Relaxed structures from a DFT study of Ga on Si's site in SiO2 (P3221)

They can include metastable forms and reference structures, such as a clean host or a free molecule. Learned potentials proposed many of the starting structures, and made any amorphous part.

A periodic cell (GaO96Si47, charge +1, net moment 2 μB), relaxed in HSE06:
144
Lattice="-12.4556 4.3147 0 -2.4911 -12.9442 0 7.4733 4.3147 10.9336" pbc="T T T"
Si -8.604 -6.354 0.015
Si -3.664 -6.363 0.023
Si -1.21 -2.05 0.03
O -11.972 -6.069 0.568
O -4.781 -10.394 0.673
O -7.145 -6.097 0.656
O -2.233 -6.064 0.707
O -9.737 -1.798 0.706
O -4.756 -1.822 0.667
O -12.247 2.539 0.736
O -7.249 2.51 0.698
O -12.216 -2.556 1.115
O -7.246 -2.51 1.103
O -9.744 1.789 1.072
O -4.76 1.777 1.101
O -1.851 -11.204 1.244
O -9.58 -6.821 1.214
O -4.686 -6.829 1.186
O -2.271 -2.505 1.166
Ga -3.509 -10.981 1.715
Si -11.053 -6.55 1.81
Si -6.145 -6.574 1.827
Si -1.169 -6.547 1.808
Si -8.664 -2.252 1.822
Si -3.732 -2.31 1.8
Si -11.143 2.061 1.81
Si -6.18 2.05 1.812
O -11.609 -7.902 2.495
O -6.644 -7.948 2.508
O -1.715 -7.915 2.514
O -4.202 -3.668 2.511
O -9.135 -3.614 2.537
O 0.837 -3.619 2.522
O -6.646 0.686 2.527
O -1.688 0.413 2.583
O -11.015 -5.397 2.941
O -8.526 -1.099 2.94
O 1.473 -1.096 2.922
O -6.035 3.208 2.927
O -6.062 -5.443 2.978
O -1.012 -5.437 2.961
O -3.691 -1.155 2.96
O -3.553 -9.744 3.205
Si -7.589 -8.631 3.624
Si -0.071 -4.322 3.648
Si -7.59 0.004 3.643
Si -10.032 4.323 3.608
Si -2.547 -8.494 3.736
Si -10.066 -4.306 3.655
Si -5.143 -4.313 3.657
Si -2.781 -0.126 3.755
O -8.514 -7.533 4.346
O -6.065 -3.185 4.333
O -1.031 -3.223 4.343
O -8.53 1.113 4.332
O 1.452 1.081 4.336
O -3.509 -7.443 4.419
O -10.999 -3.206 4.377
O -3.603 1.087 4.357
O -1.677 -9.378 4.741
O -9.106 3.637 4.737
O -4.147 3.613 4.732
O -9.137 -5.013 4.766
O -4.198 -4.951 4.802
O 0.865 -4.993 4.772
O -6.657 -0.674 4.775
O -1.729 -0.734 4.787
Si -8.658 -6.38 5.464
Si 1.327 -6.361 5.492
Si -3.693 -6.279 5.543
Si -1.168 -2.108 5.487
Si -6.174 -2.043 5.47
Si 1.322 2.194 5.484
Si -8.655 2.263 5.453
Si -3.702 2.268 5.483
O -4.727 -1.789 6.148
O -2.253 2.476 6.146
O -7.241 -6.118 6.183
O -2.259 -6.027 6.211
O -9.722 -1.794 6.231
O 0.238 -1.777 6.169
O -7.242 2.498 6.186
O 2.72 2.51 6.191
O -4.751 -6.801 6.632
O 0.219 -6.812 6.575
O -7.22 -2.511 6.601
O -2.251 -2.546 6.581
O 2.719 -2.512 6.557
O -4.753 1.817 6.608
O 0.22 1.757 6.563
O -7.242 6.09 6.57
Si -6.192 -6.56 7.322
Si -1.189 -6.547 7.306
Si -8.635 -2.258 7.331
Si -3.681 -2.277 7.281
Si 1.31 -2.262 7.283
Si -1.198 2.028 7.286
Si 3.808 2.043 7.301
Si -6.183 2.062 7.318
O -4.157 -3.668 7.931
O -1.692 -7.934 7.954
O 3.344 -7.943 8.033
O 0.801 -3.625 7.973
O -6.627 0.696 8.045
O -1.679 0.667 7.993
O 3.315 0.684 8.007
O -4.175 5.017 8.026
O -6.074 -5.398 8.432
O -1.059 -5.419 8.444
O -3.533 -1.137 8.412
O 1.443 -1.116 8.404
O -6.065 3.235 8.416
O -1.057 3.204 8.375
O 3.951 3.205 8.406
O 3.975 -5.429 8.457
Si 2.372 -8.624 9.123
Si -5.082 -4.312 9.087
Si -0.123 -4.296 9.115
Si -2.606 -0.024 9.124
Si 2.37 -0.012 9.116
Si -5.119 4.322 9.135
Si -0.122 4.312 9.081
Si -7.551 -0.007 9.166
O 1.409 -7.518 9.788
O -1.052 -3.185 9.815
O -5.957 -3.145 9.76
O -3.546 1.094 9.805
O 1.411 1.087 9.796
O -6.056 5.427 9.846
O -1.056 5.412 9.789
O 3.953 -3.223 9.864
O -4.147 -5.007 10.201
O 0.806 -4.985 10.234
O 3.292 -0.7 10.248
O -4.193 3.608 10.245
O 0.819 3.616 10.191
O -6.622 -0.683 10.305
O -1.667 -0.687 10.254
O 5.76 3.642 10.288
Si 1.272 -6.366 10.912
Si -5.981 -2.031 10.926
Si -3.68 2.243 10.928
Si 1.281 2.25 10.903
Si -1.188 6.568 10.906

A periodic cell (GaO96Si47, net moment 1 μB), relaxed in HSE06:
144
Lattice="-12.4556 4.3147 0 -2.4911 -12.9442 0 7.4733 4.3147 10.9336" pbc="T T T"
Si -6.148 -10.698 0.005
Si -8.584 -6.386 0.035
Si -11.151 -2.069 0.016
Si -6.183 -2.05 0.006
Si -8.665 2.229 0.03
Ga -13.584 -6.124 0.139
O -11.884 -6.052 0.607
O -2.232 -6.112 0.634
O -4.732 -10.457 0.723
O -7.127 -6.092 0.658
O -9.739 -1.772 0.732
O -4.755 -1.826 0.713
O -12.217 2.511 0.668
O -7.245 2.512 0.719
O -12.215 -2.547 1.128
O -7.25 -2.516 1.121
O -2.258 -2.505 1.129
O -9.743 1.764 1.127
O -4.746 1.79 1.104
O -2.25 -11.25 1.25
O -9.528 -6.882 1.246
O -4.679 -6.824 1.154
Si -11.014 -6.589 1.825
Si -6.12 -6.567 1.825
Si -1.205 -6.593 1.782
Si -3.689 -2.274 1.837
Si -8.666 -2.246 1.839
Si -11.175 2.055 1.813
Si -6.157 2.056 1.825
Si -3.685 -10.928 1.867
O -1.706 -7.969 2.461
O -11.629 -7.942 2.467
O -6.633 -7.928 2.516
O -9.142 -3.611 2.544
O 0.772 -3.614 2.517
O -6.644 0.696 2.532
O -4.15 -3.641 2.556
O -1.74 0.676 2.575
O -1.083 -5.442 2.914
O 1.415 -1.085 2.903
O -6.015 3.217 2.931
O -3.589 -9.744 2.973
O -10.934 -5.487 3.011
O -6.028 -5.42 2.959
O -8.524 -1.088 2.953
O -3.591 -1.127 2.966
Si -7.565 -8.625 3.633
Si -2.619 -8.636 3.617
Si -0.142 -4.343 3.627
Si -10.096 4.346 3.583
Si -10.039 -4.332 3.674
Si -5.1 -4.316 3.672
Si -7.584 0.016 3.652
Si -2.656 -0.03 3.684
O -8.506 -7.53 4.346
O -3.52 -7.495 4.309
O 1.43 1.138 4.294
O -11.005 -3.253 4.378
O -1.074 -3.258 4.369
O -6.035 -3.205 4.372
O -8.513 1.129 4.35
O -3.592 1.062 4.408
O -1.668 -9.297 4.743
O 0.817 -5.043 4.718
O -4.133 3.618 4.744
O -9.184 3.651 4.715
O -9.07 -4.986 4.788
O -4.193 -5.009 4.817
O -6.649 -0.68 4.766
O -1.717 -0.74 4.789
Si -8.67 2.313 5.436
Si 1.298 2.27 5.433
Si -8.647 -6.381 5.467
Si -3.676 -6.39 5.465
Si 1.307 -6.384 5.46
Si -1.201 -2.097 5.48
Si -6.176 -2.04 5.479
Si -3.699 2.255 5.486
O -7.247 2.659 6.109
O -7.224 -6.156 6.191
O -2.273 -6.111 6.203
O -9.732 -1.781 6.17
O -4.748 -1.782 6.187
O 0.217 -1.816 6.185
O -2.283 2.489 6.214
O 2.716 2.514 6.157
O 0.224 1.798 6.542
O -4.738 -6.932 6.559
O 0.233 -6.826 6.579
O -2.268 -2.573 6.601
O -7.238 -2.483 6.609
O 2.731 -2.475 6.563
O -4.794 1.841 6.591
O -7.246 6.11 6.565
Si -6.239 2.108 7.242
Si -6.158 -6.682 7.268
Si -1.179 -6.563 7.3
Si -8.674 -2.232 7.303
Si -3.672 -2.222 7.293
Si 1.314 -2.244 7.291
Si -1.175 2.046 7.299
Si 3.787 2.06 7.273
O -6.834 0.738 7.823
O -1.649 -7.923 8.021
O 3.314 -7.928 7.988
O -4.209 -3.566 8.043
O 0.853 -3.614 8.002
O -1.61 0.684 8.042
O 3.308 0.706 8.001
O -4.183 4.925 7.987
O -5.972 -5.535 8.399
O -1.036 -5.397 8.405
O 3.88 -5.408 8.437
O -3.51 -1.078 8.402
O 1.437 -1.083 8.404
O -6.1 3.191 8.433
O -1.025 3.217 8.401
O 3.924 3.226 8.379
Si 2.375 -8.629 9.096
Si -5.06 -4.427 9.078
Si -0.079 -4.312 9.118
Si -2.562 -0.007 9.149
Si 2.359 0.029 9.117
Si -7.669 0.098 9.053
Si -5.134 4.275 9.123
Si -0.104 4.321 9.121
O -6.111 -3.246 9.662
O 3.815 -3.102 9.715
O 1.44 -7.538 9.817
O -1.019 -3.22 9.836
O -3.501 1.103 9.831
O 1.404 1.142 9.787
O -6.053 5.402 9.814
O -1.06 5.428 9.808
O 0.854 -5.018 10.226
O -6.647 -0.404 10.159
O -4.195 3.597 10.242
O 5.804 3.607 10.202
O -4.19 -5.016 10.274
O -1.657 -0.725 10.272
O 3.269 -0.623 10.28
O 0.812 3.647 10.263
Si 3.784 -2.018 10.909
Si 6.273 2.249 10.926

A periodic cell (GaO96Si47, charge -1), relaxed in HSE06:
144
Lattice="-12.4556 4.3147 0 -2.4911 -12.9442 0 7.4733 4.3147 10.9336" pbc="T T T"
Si -6.129 -10.68 0.012
Si -8.607 -6.391 0.042
Ga -13.6 -6.288 0.006
Si -11.163 -2.102 0.002
Si -1.195 -2.063 0.001
O -2.248 -6.116 0.644
O -11.933 -6.014 0.638
O -4.715 -10.434 0.721
O -7.148 -6.095 0.668
O -9.747 -1.811 0.718
O -4.763 -1.819 0.714
O -12.232 2.507 0.707
O -7.239 2.521 0.69
O -4.698 -6.834 1.141
O -12.225 -2.556 1.122
O -7.253 -2.526 1.107
O -2.269 -2.514 1.12
O -9.73 1.801 1.104
O -4.739 1.815 1.108
O -9.557 -6.871 1.249
O -2.219 -11.2 1.331
Si -11.053 -6.569 1.82
Si -6.131 -6.574 1.824
Si -1.211 -6.597 1.784
Si -8.668 -2.258 1.828
Si -3.692 -2.273 1.834
Si -11.152 2.06 1.813
Si -6.166 2.07 1.804
Si -3.663 -10.897 1.875
O -11.627 -7.934 2.487
O -6.644 -7.932 2.522
O -1.711 -7.943 2.508
O -4.159 -3.641 2.547
O 0.831 -3.627 2.516
O -6.644 0.705 2.514
O -9.132 -3.617 2.55
O -1.773 0.711 2.565
O -1.066 -5.419 2.889
O -8.516 -1.089 2.93
O 1.433 -1.1 2.927
O -6.034 3.223 2.925
O -3.634 -9.715 2.998
O -10.931 -5.489 3.031
O -6.026 -5.427 2.957
O -3.585 -1.129 2.964
Si -7.577 -8.632 3.637
Si -2.634 -8.635 3.636
Si -0.116 -4.338 3.612
Si -7.57 0.009 3.636
Si -10.081 4.339 3.597
Si -10.031 -4.338 3.681
Si -5.1 -4.32 3.67
Si -2.655 -0.02 3.675
O -3.524 -7.494 4.343
O -1.036 -3.233 4.337
O -8.505 1.109 4.349
O 1.441 1.107 4.339
O -8.506 -7.537 4.363
O -10.985 -3.252 4.39
O -6.041 -3.213 4.362
O -3.605 1.04 4.429
O 0.812 -5.05 4.722
O -6.625 -0.688 4.739
O -9.154 3.636 4.719
O -4.148 3.596 4.739
O -1.684 -9.319 4.752
O -9.052 -4.987 4.791
O -4.184 -5.006 4.807
O -1.685 -0.722 4.759
Si -8.661 2.29 5.439
Si -8.633 -6.379 5.479
Si -3.677 -6.377 5.486
Si 1.309 -6.385 5.471
Si -1.183 -2.08 5.457
Si -6.166 -2.047 5.476
Si -3.701 2.244 5.493
Si 1.292 2.258 5.452
O -7.242 2.605 6.132
O -7.213 -6.159 6.198
O -2.262 -6.096 6.204
O -9.743 -1.767 6.193
O -4.742 -1.81 6.186
O 0.232 -1.798 6.174
O -2.279 2.49 6.209
O 2.706 2.52 6.18
O -4.734 -6.917 6.575
O 0.228 -6.838 6.579
O -2.249 -2.561 6.562
O -7.257 -2.475 6.577
O 2.729 -2.493 6.557
O -4.781 1.838 6.615
O 0.22 1.787 6.565
O -7.246 6.124 6.57
Si -6.145 -6.644 7.304
Si -1.182 -6.566 7.304
Si -3.667 -2.309 7.287
Si -8.666 -2.221 7.314
Si 1.316 -2.241 7.285
Si -1.188 2.035 7.307
Si -6.226 2.087 7.276
Si 3.791 2.073 7.284
O -4.122 -3.7 7.944
O -6.776 0.72 7.897
O -1.665 -7.93 8.01
O 3.309 -7.918 7.99
O 0.835 -3.601 8
O -1.645 0.672 8.033
O 3.326 0.713 8.014
O -4.171 4.936 7.991
O -5.977 -5.515 8.42
O -1.017 -5.415 8.419
O 3.887 -5.39 8.435
O -3.501 -1.151 8.4
O 1.454 -1.078 8.395
O -6.1 3.21 8.429
O -1.035 3.204 8.412
O 3.925 3.239 8.388
Si 2.384 -8.618 9.106
Si -5.115 -4.313 9.083
Si -0.08 -4.311 9.124
Si -2.59 -0.049 9.135
Si 2.367 0.033 9.119
Si -7.657 0.087 9.11
Si -5.118 4.281 9.121
Si -0.12 4.325 9.12
O -6.1 -3.216 9.627
O 3.805 -3.07 9.685
O 1.448 -7.528 9.829
O -1.024 -3.229 9.849
O -3.528 1.066 9.818
O 1.406 1.15 9.776
O -6.033 5.402 9.827
O -1.066 5.432 9.804
O -4.167 -4.981 10.228
O 0.87 -5.003 10.226
O -4.187 3.573 10.228
O 5.794 3.602 10.213
O -1.658 -0.729 10.262
O 3.259 -0.613 10.298
O -6.742 -0.408 10.29
O 0.807 3.65 10.257
Si 3.775 -2.021 10.905
Si 1.287 2.269 10.932
Si -1.197 6.599 10.918

A periodic cell (GaO96Si47, charge +1, net moment 2 μB), relaxed in DD-r2SCAN (41.7% exact exchange):
144
Lattice="-12.2604 4.2471 0 -2.4521 -12.7414 0 7.3562 4.2471 10.7833" pbc="T T T"
Si -8.473 -6.229 0.003
Si -3.599 -6.244 0.021
Si -1.181 -1.988 0.026
O -11.757 -5.974 0.544
O -4.675 -10.183 0.565
O -7.004 -6.013 0.6
O -4.64 -1.793 0.62
O -7.08 2.463 0.648
O -2.16 -5.974 0.669
O -9.543 -1.765 0.662
O -12.012 2.506 0.688
O -11.983 -2.522 1.131
O -7.089 -2.477 1.121
O -4.625 1.744 1.126
O -9.542 1.771 1.108
O -1.804 -11.035 1.234
O -9.4 -6.718 1.216
O -4.58 -6.73 1.193
O -2.194 -2.47 1.178
Ga -3.467 -10.813 1.61
Si -10.872 -6.474 1.789
Si -6.048 -6.496 1.789
Si -1.14 -6.473 1.786
Si -3.662 -2.298 1.769
Si -8.517 -2.24 1.797
Si -10.96 2.014 1.791
Si -6.061 1.99 1.786
O -6.561 -7.865 2.434
O -11.441 -7.825 2.432
O -4.157 -3.652 2.438
O -1.71 -7.836 2.451
O -9.015 -3.599 2.468
O 0.796 -3.596 2.458
O -1.687 0.38 2.501
O -6.555 0.628 2.456
O -10.865 -5.356 2.937
O -3.65 -1.169 2.938
O -8.414 -1.122 2.937
O 1.41 -1.103 2.92
O -5.961 3.114 2.923
O -6.004 -5.39 2.95
O -1.02 -5.395 2.957
O -3.537 -9.629 3.147
Si -7.495 -8.497 3.572
Si -5.092 -4.252 3.596
Si -0.1 -4.255 3.603
Si -9.936 -4.241 3.608
Si -7.49 0.001 3.595
Si -9.908 4.262 3.566
Si -2.518 -8.367 3.696
Si -2.772 -0.139 3.731
O -8.405 -7.378 4.249
O -5.992 -3.103 4.237
O -8.412 1.135 4.237
O 1.402 1.122 4.24
O -3.519 -7.321 4.3
O -10.857 -3.122 4.283
O -1.047 -3.143 4.258
O -3.566 1.105 4.266
O -1.657 -9.167 4.741
O -9.017 -4.897 4.742
O 0.831 -4.877 4.743
O -6.567 -0.629 4.745
O -8.999 3.618 4.716
O -4.095 3.598 4.699
O -4.161 -4.854 4.753
O -1.719 -0.692 4.761
Si -8.503 -6.261 5.391
Si -3.631 -6.183 5.445
Si 1.321 -6.242 5.419
Si -1.138 -2.054 5.418
Si -6.057 -1.996 5.394
Si -8.507 2.248 5.381
Si 1.324 2.202 5.414
Si -3.625 2.256 5.41
O -2.17 -5.974 6.038
O -4.594 -1.766 6.018
O 0.287 -1.746 6.042
O -2.161 2.437 6.016
O -7.069 -6.02 6.054
O -9.513 -1.773 6.1
O -7.08 2.464 6.064
O 2.745 2.466 6.071
O 0.271 -6.704 6.537
O -7.05 -2.481 6.548
O -2.157 -2.518 6.547
O 2.727 -2.486 6.51
O 0.277 1.735 6.52
O -7.063 5.986 6.529
O -4.624 -6.701 6.578
O -4.627 1.794 6.556
Si -6.076 -6.482 7.219
Si -1.166 -6.471 7.188
Si -8.48 -2.25 7.227
Si -3.603 -2.265 7.183
Si 1.301 -2.252 7.182
Si -6.071 2.011 7.218
Si -1.159 1.976 7.185
Si 3.774 1.979 7.205
O -1.69 -7.844 7.813
O -4.113 -3.648 7.79
O 0.752 -3.608 7.821
O -1.673 0.618 7.844
O -8.987 -3.614 7.891
O -6.538 0.644 7.897
O 3.249 0.622 7.862
O -4.129 4.896 7.876
O -1.117 -5.349 8.322
O -3.508 -1.15 8.328
O 1.397 -1.143 8.327
O -5.996 3.149 8.34
O -1.072 3.119 8.297
O 3.875 3.103 8.338
O -5.997 -5.356 8.352
O 3.893 -5.383 8.369
Si 2.305 -8.486 9
Si -5.024 -4.246 8.963
Si -0.19 -4.22 8.965
Si -7.456 -0.008 9.036
Si -2.595 -0.015 8.995
Si 2.308 -0.015 8.99
Si -0.152 4.248 8.958
Si -5.066 4.26 9.009
O 1.343 -7.361 9.602
O -5.887 -3.061 9.591
O -1.094 -3.079 9.62
O -3.519 1.126 9.626
O 1.365 1.109 9.619
O -1.074 5.366 9.624
O 3.869 -3.134 9.687
O -5.986 5.398 9.662
O -4.101 -4.885 10.101
O 0.703 -4.871 10.115
O 3.218 -0.647 10.147
O -4.156 3.601 10.148
O 0.779 3.6 10.087
O -6.537 -0.637 10.195
O -1.669 -0.623 10.151
O 5.642 3.644 10.201
Si 1.245 -6.232 10.737
Si -5.877 -1.981 10.77
Si -3.614 2.235 10.777
Si 1.27 2.235 10.75
Si -1.155 6.488 10.762

A periodic cell (GaO96Si47, net moment 1 μB), relaxed in DD-r2SCAN (41.7% exact exchange):
144
Lattice="-12.2604 4.2471 0 -2.4521 -12.7414 0 7.3562 4.2471 10.7833" pbc="T T T"
Si -6.037 -10.502 0.005
Si -8.443 -6.264 0.031
Si -10.97 -2.019 0.011
Si -6.073 -1.991 0.003
Si -8.516 2.221 0.023
Ga -13.36 -5.986 0.159
O -11.665 -5.953 0.581
O -6.98 -5.998 0.619
O -2.165 -6.007 0.596
O -11.98 2.475 0.625
O -4.609 -10.286 0.677
O -4.634 -1.787 0.662
O -9.547 -1.749 0.684
O -7.084 2.482 0.666
O -11.991 -2.512 1.139
O -7.09 -2.473 1.139
O -2.179 -2.468 1.146
O -9.542 1.738 1.144
O -4.624 1.763 1.127
O -9.346 -6.779 1.25
O -4.57 -6.72 1.164
O -2.172 -11.066 1.273
Si -3.616 -10.777 1.844
Si -10.83 -6.509 1.802
Si -6.017 -6.489 1.8
Si -1.182 -6.511 1.755
Si -3.621 -2.258 1.808
Si -8.519 -2.235 1.81
Si -10.985 2.001 1.787
Si -6.05 2.004 1.796
O -11.464 -7.857 2.399
O -1.707 -7.886 2.391
O -6.551 -7.849 2.446
O 0.745 -3.602 2.442
O -9.016 -3.601 2.469
O -4.113 -3.624 2.477
O -6.569 0.644 2.452
O -1.738 0.621 2.494
O -1.09 -5.397 2.908
O -8.421 -1.111 2.947
O 1.373 -1.107 2.902
O -5.95 3.127 2.929
O -3.566 -9.629 2.974
O -10.785 -5.44 3.002
O -5.96 -5.377 2.953
O -3.561 -1.151 2.961
Si -9.961 4.279 3.536
Si -7.478 -8.489 3.583
Si -2.61 -8.501 3.569
Si -9.907 -4.264 3.62
Si -0.166 -4.273 3.574
Si -5.047 -4.25 3.618
Si -7.494 0.015 3.596
Si -2.644 -0.027 3.63
O -8.405 -7.369 4.246
O -3.496 -7.341 4.218
O -8.407 1.15 4.249
O 1.386 1.158 4.204
O -10.857 -3.158 4.272
O -1.083 -3.158 4.259
O -5.968 -3.121 4.277
O -3.564 1.091 4.3
O -1.664 -9.111 4.71
O 0.775 -4.918 4.695
O -6.565 -0.628 4.728
O -9.056 3.639 4.689
O -4.1 3.607 4.722
O -8.953 -4.864 4.759
O -4.142 -4.889 4.778
O -1.712 -0.679 4.759
Si -8.498 -6.258 5.391
Si -3.601 -6.263 5.388
Si 1.302 -6.259 5.382
Si -6.062 -1.983 5.4
Si -1.166 -2.036 5.397
Si -3.629 2.242 5.409
Si -8.519 2.299 5.36
Si 1.293 2.259 5.36
O -9.527 -1.749 6.041
O 2.724 2.484 6.035
O -7.082 2.61 5.989
O -7.059 -6.06 6.059
O -2.179 -6.01 6.069
O 0.266 -1.782 6.052
O -4.62 -1.749 6.056
O -2.198 2.453 6.083
O -4.609 -6.808 6.514
O 0.285 -6.723 6.529
O -2.178 -2.532 6.541
O 2.738 -2.435 6.51
O -4.669 1.802 6.54
O 0.271 1.772 6.493
O -7.082 6.014 6.516
O -7.071 -2.437 6.559
Si -6.125 2.052 7.143
Si -6.048 -6.594 7.167
Si -1.143 -6.483 7.195
Si -8.522 -2.211 7.199
Si -3.598 -2.218 7.187
Si 1.307 -2.227 7.186
Si -1.146 1.991 7.196
Si 3.743 2.01 7.174
O -6.741 0.691 7.689
O 3.246 -7.836 7.843
O -4.136 4.81 7.839
O -1.65 -7.841 7.863
O -4.165 -3.563 7.872
O 0.816 -3.595 7.852
O -1.615 0.629 7.888
O 3.234 0.658 7.854
O -5.919 -5.479 8.322
O -1.043 -5.354 8.326
O 3.795 -5.35 8.35
O -3.482 -1.114 8.327
O 1.385 -1.1 8.32
O -6.029 3.108 8.344
O -1.04 3.126 8.323
O 3.842 3.141 8.302
Si -5.001 -4.36 8.942
Si -7.576 0.103 8.928
Si 2.316 -8.487 8.971
Si -0.104 -4.242 8.99
Si -2.551 -0.013 9.021
Si 2.294 0.031 8.989
Si -5.078 4.211 8.994
Si -0.131 4.255 8.99
O -6.049 -3.165 9.515
O 3.727 -3.012 9.547
O 1.395 -7.372 9.644
O 1.357 1.165 9.617
O -5.979 5.361 9.639
O -1.067 5.385 9.633
O -1.032 -3.128 9.661
O -3.478 1.118 9.655
O 0.819 -4.891 10.124
O -6.574 -0.355 10.052
O -4.151 3.58 10.133
O 5.696 3.598 10.1
O -4.148 -4.896 10.158
O -1.646 -0.668 10.165
O 3.194 -0.573 10.169
O 0.778 3.634 10.151
Si 3.73 -1.962 10.757
Si 6.188 2.238 10.775

A periodic cell (GaO96Si47, charge -1), relaxed in DD-r2SCAN (41.7% exact exchange):
144
Lattice="-12.2604 4.2471 0 -2.4521 -12.7414 0 7.3562 4.2471 10.7833" pbc="T T T"
Si -6.022 -10.491 0.014
Si -8.468 -6.27 0.038
Ga -13.375 -6.163 0.004
O -7.003 -6.003 0.626
O -2.179 -6.011 0.605
O -11.711 -5.915 0.603
O -7.081 2.496 0.638
O -4.596 -10.274 0.68
O -9.553 -1.786 0.667
O -4.641 -1.781 0.664
O -11.99 2.463 0.657
O -11.998 -2.515 1.138
O -7.092 -2.485 1.126
O -2.187 -2.478 1.138
O -9.527 1.772 1.128
O -4.623 1.786 1.13
O -4.588 -6.735 1.151
O -2.139 -11.024 1.342
O -9.376 -6.764 1.257
Si -3.59 -10.754 1.849
Si -10.874 -6.485 1.794
Si -6.028 -6.497 1.796
Si -1.187 -6.514 1.759
Si -3.622 -2.259 1.804
Si -8.522 -2.248 1.799
Si -10.962 2.005 1.79
Si -6.063 2.02 1.776
O -1.713 -7.856 2.441
O -11.468 -7.845 2.417
O -11.46 0.635 2.449
O -6.574 0.654 2.432
O -6.563 -7.853 2.45
O -9.009 -3.608 2.473
O -4.118 -3.625 2.468
O -1.754 0.647 2.488
O -5.957 -5.385 2.947
O -1.077 -5.372 2.886
O -8.414 -1.115 2.925
O 1.386 -1.119 2.922
O -5.971 3.133 2.923
O -3.6 -9.609 2.992
O -10.79 -5.436 3.02
O -3.553 -1.152 2.957
Si -9.951 4.274 3.548
Si -7.491 -8.494 3.587
Si -2.623 -8.501 3.588
Si -9.905 -4.267 3.626
Si -5.045 -4.255 3.612
Si -0.145 -4.266 3.563
Si -7.483 0.008 3.58
Si -2.64 -0.019 3.622
O -1.053 -3.133 4.229
O -8.403 1.129 4.248
O 1.391 1.128 4.249
O -8.405 -7.373 4.261
O -3.506 -7.346 4.251
O -10.841 -3.149 4.279
O -5.972 -3.128 4.26
O -3.575 1.076 4.312
O -1.68 -9.132 4.724
O 0.765 -4.921 4.706
O -1.695 -0.665 4.743
O -6.541 -0.636 4.7
O -9.029 3.623 4.689
O -4.115 3.589 4.718
O -8.945 -4.864 4.762
O -4.135 -4.889 4.767
Si -8.487 -6.254 5.402
Si -3.606 -6.254 5.409
Si 1.299 -6.259 5.395
Si -6.057 -1.994 5.393
Si -1.159 -2.025 5.381
Si -3.633 2.233 5.413
Si 1.285 2.247 5.381
Si -8.514 2.276 5.361
O 0.27 -1.77 6.048
O -7.082 2.557 6.01
O -7.052 -6.058 6.065
O -2.175 -6 6.072
O -4.621 -1.782 6.058
O -9.543 -1.735 6.068
O -2.199 2.452 6.081
O 2.713 2.487 6.059
O -4.61 -6.796 6.529
O 0.275 -6.74 6.527
O -2.169 -2.534 6.508
O 2.729 -2.452 6.501
O -7.098 -2.438 6.518
O 0.264 1.762 6.518
O -7.082 6.026 6.522
O -4.66 1.796 6.557
Si -6.04 -6.555 7.201
Si -1.149 -6.488 7.2
Si -3.601 -2.3 7.184
Si -8.516 -2.206 7.211
Si 1.303 -2.227 7.183
Si -6.114 2.028 7.172
Si -1.161 1.983 7.207
Si 3.746 2.018 7.186
O 3.235 -7.832 7.843
O -4.091 -3.685 7.798
O -6.688 0.669 7.757
O -4.129 4.824 7.84
O -1.667 -7.849 7.857
O 0.799 -3.586 7.853
O -1.646 0.62 7.884
O 3.25 0.658 7.864
O -5.929 -5.459 8.341
O -1.026 -5.373 8.339
O -3.473 -1.177 8.318
O 1.396 -1.097 8.313
O -6.027 3.122 8.339
O -1.056 3.119 8.334
O 3.841 3.147 8.315
O 3.802 -5.34 8.352
Si 2.323 -8.481 8.982
Si -5.073 -4.244 8.956
Si -0.106 -4.245 8.999
Si -2.579 -0.051 9.008
Si 2.301 0.03 8.991
Si -7.562 0.085 8.983
Si -5.065 4.217 8.989
Si -0.149 4.258 8.991
O -6.032 -3.122 9.462
O 3.723 -2.992 9.523
O -3.506 1.083 9.645
O 1.362 1.168 9.609
O -5.967 5.358 9.649
O -1.074 5.388 9.634
O 1.4 -7.368 9.657
O -1.039 -3.142 9.675
O -4.137 -4.863 10.119
O 0.835 -4.881 10.124
O -4.143 3.558 10.118
O 0.771 3.632 10.145
O 5.686 3.592 10.112
O -1.651 -0.675 10.153
O 3.185 -0.572 10.182
O -6.656 -0.365 10.174
Si 3.724 -1.971 10.753
Si -3.626 2.198 10.781
Si 6.195 2.239 10.781
Si 1.28 2.257 10.779
Si -1.168 6.522 10.766
